Relaxed structures from a DFT study of SiMe4 adsorbed on bare Ir(111)

They can include metastable forms and reference structures, such as a clean host or a free molecule. Learned potentials proposed many of the starting structures, and made any amorphous part.

A slab (C4H12Ir64Si), relaxed in r2SCAN+rVV10 with the first 32 atoms held:
81
Lattice="10.8437 0 0 -5.4218 9.3909 0 0 0 28" pbc="T T F"
Ir 0 1.565 5
Ir 2.711 1.565 5
Ir 5.422 1.565 5
Ir 8.133 1.565 5
Ir -1.355 3.913 5
Ir 1.355 3.913 5
Ir 4.066 3.913 5
Ir 6.777 3.913 5
Ir -2.711 6.261 5
Ir 0 6.261 5
Ir 2.711 6.261 5
Ir 5.422 6.261 5
Ir -4.066 8.608 5
Ir -1.355 8.608 5
Ir 1.355 8.608 5
Ir 4.066 8.608 5
Ir 1.355 0.783 7.213
Ir 4.066 0.783 7.213
Ir 6.777 0.783 7.213
Ir 9.488 0.783 7.213
Ir 0 3.13 7.213
Ir 2.711 3.13 7.213
Ir 5.422 3.13 7.213
Ir 8.133 3.13 7.213
Ir -1.355 5.478 7.213
Ir 1.355 5.478 7.213
Ir 4.066 5.478 7.213
Ir 6.777 5.478 7.213
Ir -2.711 7.826 7.213
Ir 0 7.826 7.213
Ir 2.711 7.826 7.213
Ir 5.422 7.826 7.213
Ir -1.35 2.345 9.393
Ir 1.362 2.345 9.391
Ir 4.072 2.345 9.391
Ir 6.783 2.344 9.393
Ir -2.705 4.692 9.392
Ir 0.006 4.692 9.39
Ir 2.717 4.691 9.39
Ir 5.427 4.692 9.391
Ir -4.061 7.04 9.392
Ir -1.349 7.04 9.392
Ir 1.361 7.04 9.393
Ir 4.072 7.04 9.393
Ir -5.417 9.388 9.393
Ir -2.706 9.388 9.391
Ir 0.006 9.388 9.393
Ir 2.716 9.388 9.398
Ir 0.009 1.564 11.562
Ir 2.716 1.562 11.564
Ir 5.424 1.565 11.562
Ir 8.138 1.568 11.569
Ir -1.349 3.913 11.563
Ir 1.361 3.91 11.564
Ir 4.071 3.91 11.564
Ir 6.782 3.913 11.563
Ir -2.706 6.258 11.565
Ir 0.002 6.255 11.563
Ir 2.717 6.253 11.562
Ir 5.429 6.255 11.563
Ir -4.058 8.605 11.563
Ir -1.354 8.604 11.563
Ir 1.356 8.603 11.571
Ir 4.076 8.603 11.569
H 1.272 8.534 13.929
H 8.208 1.747 14.014
H 4.28 8.532 14.037
C 1.204 8.515 15.033
C 8.157 1.751 15.117
C 4.245 8.497 15.139
H 1.139 7.463 15.321
H 0.264 9.007 15.295
H 7.258 2.31 15.387
H 4.263 7.441 15.421
H 9.029 2.31 15.467
H 5.166 8.965 15.496
Si 2.708 9.378 15.742
C 2.639 9.356 17.612
H 7.166 0.472 17.98
H 8.929 0.469 18.044
H 2.624 8.333 17.995

A slab (C4H12Ir64Si), relaxed in r2SCAN+rVV10 with the first 32 atoms held:
81
Lattice="10.8437 0 0 -5.4218 9.3909 0 0 0 28" pbc="T T F"
Ir 0 1.565 5
Ir 2.711 1.565 5
Ir 5.422 1.565 5
Ir 8.133 1.565 5
Ir -1.355 3.913 5
Ir 1.355 3.913 5
Ir 4.066 3.913 5
Ir 6.777 3.913 5
Ir -2.711 6.261 5
Ir 0 6.261 5
Ir 2.711 6.261 5
Ir 5.422 6.261 5
Ir -4.066 8.608 5
Ir -1.355 8.608 5
Ir 1.355 8.608 5
Ir 4.066 8.608 5
Ir 1.355 0.783 7.213
Ir 4.066 0.783 7.213
Ir 6.777 0.783 7.213
Ir 9.488 0.783 7.213
Ir 0 3.13 7.213
Ir 2.711 3.13 7.213
Ir 5.422 3.13 7.213
Ir 8.133 3.13 7.213
Ir -1.355 5.478 7.213
Ir 1.355 5.478 7.213
Ir 4.066 5.478 7.213
Ir 6.777 5.478 7.213
Ir -2.711 7.826 7.213
Ir 0 7.826 7.213
Ir 2.711 7.826 7.213
Ir 5.422 7.826 7.213
Ir -1.35 2.344 9.392
Ir 1.361 2.344 9.392
Ir 4.072 2.344 9.392
Ir 6.783 2.345 9.393
Ir -2.706 4.692 9.392
Ir 0.007 4.692 9.396
Ir 2.716 4.693 9.397
Ir 5.427 4.693 9.392
Ir -4.06 7.04 9.39
Ir -1.35 7.04 9.392
Ir 1.362 7.039 9.396
Ir 4.072 7.04 9.392
Ir -5.416 9.388 9.39
Ir -2.705 9.388 9.391
Ir 0.005 9.388 9.392
Ir 2.717 9.388 9.392
Ir 0.003 1.56 11.563
Ir 2.718 1.56 11.563
Ir 5.427 1.562 11.565
Ir 8.138 1.562 11.565
Ir -1.355 3.908 11.563
Ir 1.36 3.906 11.57
Ir 4.076 3.907 11.563
Ir 6.782 3.91 11.565
Ir -2.708 6.257 11.563
Ir 0.001 6.26 11.568
Ir 2.719 6.26 11.571
Ir 5.431 6.257 11.562
Ir -4.061 8.605 11.564
Ir -1.351 8.608 11.563
Ir 1.36 8.611 11.563
Ir 4.073 8.609 11.562
H 2.821 6.34 13.929
H 1.284 3.742 13.989
H -0.179 6.366 14.075
C 2.908 6.33 15.032
C 1.353 3.716 15.091
C -0.131 6.374 15.176
H 2.252 3.145 15.336
H 3.846 5.819 15.265
H 2.994 7.373 15.344
H 0.482 3.158 15.443
H -1.051 5.905 15.534
H -0.138 7.423 15.483
Si 1.405 5.47 15.745
C 1.501 5.459 17.614
H 2.395 4.936 17.96
H 1.534 6.475 18.014
H 0.633 4.958 18.051

A slab (C4H12Ir64Si), relaxed in r2SCAN+rVV10 with the first 32 atoms held:
81
Lattice="10.8437 0 0 -5.4218 9.3909 0 0 0 28" pbc="T T F"
Ir 0 1.565 5
Ir 2.711 1.565 5
Ir 5.422 1.565 5
Ir 8.133 1.565 5
Ir -1.355 3.913 5
Ir 1.355 3.913 5
Ir 4.066 3.913 5
Ir 6.777 3.913 5
Ir -2.711 6.261 5
Ir 0 6.261 5
Ir 2.711 6.261 5
Ir 5.422 6.261 5
Ir -4.066 8.608 5
Ir -1.355 8.608 5
Ir 1.355 8.608 5
Ir 4.066 8.608 5
Ir 1.355 0.783 7.213
Ir 4.066 0.783 7.213
Ir 6.777 0.783 7.213
Ir 9.488 0.783 7.213
Ir 0 3.13 7.213
Ir 2.711 3.13 7.213
Ir 5.422 3.13 7.213
Ir 8.133 3.13 7.213
Ir -1.355 5.478 7.213
Ir 1.355 5.478 7.213
Ir 4.066 5.478 7.213
Ir 6.777 5.478 7.213
Ir -2.711 7.826 7.213
Ir 0 7.826 7.213
Ir 2.711 7.826 7.213
Ir 5.422 7.826 7.213
Ir -1.349 2.345 9.392
Ir 1.361 2.345 9.391
Ir 4.072 2.345 9.392
Ir 6.783 2.344 9.396
Ir -2.705 4.692 9.391
Ir 0.006 4.692 9.39
Ir 2.716 4.692 9.39
Ir 5.427 4.692 9.392
Ir -4.061 7.04 9.392
Ir -1.35 7.04 9.391
Ir 1.361 7.039 9.392
Ir 4.072 7.04 9.392
Ir -5.416 9.388 9.392
Ir -2.706 9.388 9.392
Ir 0.006 9.388 9.396
Ir 2.715 9.388 9.396
Ir 0.008 1.562 11.563
Ir 2.713 1.561 11.563
Ir 5.424 1.565 11.57
Ir 8.142 1.565 11.569
Ir -1.349 3.913 11.563
Ir 1.361 3.91 11.564
Ir 4.071 3.913 11.562
Ir 6.783 3.915 11.563
Ir -2.706 6.258 11.565
Ir 0.003 6.255 11.563
Ir 2.718 6.255 11.562
Ir 5.427 6.258 11.565
Ir -4.061 8.605 11.565
Ir -1.355 8.603 11.563
Ir 1.361 8.601 11.57
Ir 4.076 8.603 11.563
H 5.318 1.658 13.977
H 8.328 1.659 14.019
H 1.392 8.442 13.99
C 5.285 1.669 15.081
C 8.328 1.659 15.122
C 1.373 8.419 15.094
H 4.347 1.186 15.37
H 9.252 1.166 15.435
H 5.24 2.719 15.381
H 8.373 2.705 15.435
H 2.25 7.849 15.409
H 0.477 7.861 15.379
Si 6.795 0.784 15.745
C 6.771 0.778 17.616
H 5.883 0.27 17.999
H 7.648 0.265 18.019
H 6.77 1.795 18.014

A slab (C4H12Ir64Si), relaxed in rev-vdW-DF2 with the first 32 atoms held:
81
Lattice="10.9141 0 0 -5.4571 9.4519 0 0 0 28.182" pbc="T T F"
Ir 0 1.575 5.033
Ir 2.729 1.575 5.033
Ir 5.457 1.575 5.033
Ir 8.186 1.575 5.033
Ir -1.364 3.938 5.033
Ir 1.364 3.938 5.033
Ir 4.092 3.938 5.033
Ir 6.821 3.938 5.033
Ir -2.729 6.302 5.033
Ir 0 6.302 5.033
Ir 2.729 6.302 5.033
Ir 5.457 6.302 5.033
Ir -4.092 8.664 5.033
Ir -1.364 8.664 5.033
Ir 1.364 8.664 5.033
Ir 4.092 8.664 5.033
Ir 1.364 0.788 7.26
Ir 4.092 0.788 7.26
Ir 6.821 0.788 7.26
Ir 9.55 0.788 7.26
Ir 0 3.15 7.26
Ir 2.729 3.15 7.26
Ir 5.457 3.15 7.26
Ir 8.186 3.15 7.26
Ir -1.364 5.514 7.26
Ir 1.364 5.514 7.26
Ir 4.092 5.514 7.26
Ir 6.821 5.514 7.26
Ir -2.729 7.877 7.26
Ir 0 7.877 7.26
Ir 2.729 7.877 7.26
Ir 5.457 7.877 7.26
Ir -1.36 2.36 9.454
Ir 1.37 2.361 9.452
Ir 4.097 2.361 9.452
Ir 6.826 2.36 9.453
Ir -2.724 4.723 9.453
Ir 0.005 4.723 9.452
Ir 2.733 4.723 9.452
Ir 5.461 4.723 9.452
Ir -4.088 7.087 9.453
Ir -1.359 7.086 9.453
Ir 1.369 7.086 9.453
Ir 4.097 7.087 9.454
Ir -5.453 9.449 9.454
Ir -2.724 9.45 9.452
Ir 0.005 9.449 9.453
Ir 2.734 9.449 9.458
Ir 0.007 1.576 11.638
Ir 2.732 1.573 11.64
Ir 5.458 1.574 11.638
Ir 8.189 1.578 11.645
Ir -1.36 3.939 11.639
Ir 1.368 3.936 11.64
Ir 4.097 3.936 11.64
Ir 6.825 3.939 11.638
Ir -2.725 6.299 11.641
Ir 0.002 6.298 11.639
Ir 2.732 6.296 11.638
Ir 5.463 6.297 11.638
Ir -4.085 8.662 11.638
Ir -1.362 8.662 11.639
Ir 1.364 8.66 11.644
Ir 4.1 8.66 11.646
H 8.159 1.764 14.144
H 4.221 8.587 14.07
H 1.193 8.576 14.221
C 4.299 8.586 15.181
C 8.22 1.777 15.254
C 1.242 8.572 15.33
H 5.247 9.086 15.432
H 9.128 2.342 15.517
H 4.367 7.532 15.492
H 7.345 2.342 15.612
H 1.224 7.517 15.648
H 0.323 9.057 15.694
Si 8.254 0.011 15.901
C 8.352 0.013 17.78
H 9.259 0.53 18.129
H 7.484 0.524 18.223
H 2.92 8.439 18.177

A slab (C4H12Ir64Si), relaxed in vdW-DF2 with the first 32 atoms held:
81
Lattice="11.2731 0 0 -5.6365 9.7628 0 0 0 29.1088" pbc="T T F"
Ir 0 1.627 5.198
Ir 2.818 1.627 5.198
Ir 5.637 1.627 5.198
Ir 8.455 1.627 5.198
Ir -1.409 4.068 5.198
Ir 1.409 4.068 5.198
Ir 4.227 4.068 5.198
Ir 7.045 4.068 5.198
Ir -2.818 6.509 5.198
Ir 0 6.509 5.198
Ir 2.818 6.509 5.198
Ir 5.637 6.509 5.198
Ir -4.227 8.949 5.198
Ir -1.409 8.949 5.198
Ir 1.409 8.949 5.198
Ir 4.227 8.949 5.198
Ir 1.409 0.814 7.499
Ir 4.227 0.814 7.499
Ir 7.045 0.814 7.499
Ir 9.864 0.814 7.499
Ir 0 3.254 7.499
Ir 2.818 3.254 7.499
Ir 5.637 3.254 7.499
Ir 8.455 3.254 7.499
Ir -1.409 5.695 7.499
Ir 1.409 5.695 7.499
Ir 4.227 5.695 7.499
Ir 7.045 5.695 7.499
Ir -2.818 8.136 7.499
Ir 0 8.136 7.499
Ir 2.818 8.136 7.499
Ir 5.637 8.136 7.499
Ir 0.001 -0.001 9.76
Ir 2.82 0 9.759
Ir 5.638 -0.001 9.759
Ir 8.456 -0.001 9.762
Ir -1.407 2.44 9.76
Ir 1.411 2.44 9.759
Ir 4.228 2.44 9.759
Ir 7.047 2.44 9.76
Ir -2.817 4.88 9.76
Ir 0.002 4.88 9.759
Ir 2.82 4.88 9.759
Ir 5.638 4.88 9.759
Ir -4.226 7.321 9.76
Ir -1.408 7.321 9.76
Ir 1.411 7.321 9.759
Ir 4.229 7.321 9.76
Ir 0.004 1.627 12.021
Ir 2.82 1.626 12.023
Ir 5.637 1.627 12.021
Ir 8.457 1.629 12.023
Ir -1.407 4.068 12.022
Ir 1.411 4.067 12.023
Ir 4.23 4.067 12.022
Ir 7.047 4.068 12.022
Ir -2.816 6.507 12.023
Ir 0.001 6.506 12.021
Ir 2.821 6.505 12.021
Ir 5.639 6.506 12.022
Ir -4.224 8.948 12.022
Ir -1.409 8.948 12.021
Ir 1.409 8.947 12.023
Ir 4.232 8.947 12.023
H 8.439 1.801 14.844
H 1.253 8.848 14.803
H 4.379 8.874 14.853
C 8.412 1.777 15.941
C 1.251 8.848 15.901
C 4.344 8.873 15.95
H 1.22 7.803 16.226
H 0.321 9.328 16.223
H 7.514 2.317 16.256
H 9.283 2.336 16.299
H 4.381 7.829 16.276
H 5.254 9.368 16.304
Si 2.78 9.75 16.569
C 2.747 9.739 18.465
H 7.49 0.476 18.848
H 9.255 0.491 18.88
H 2.749 8.717 18.855
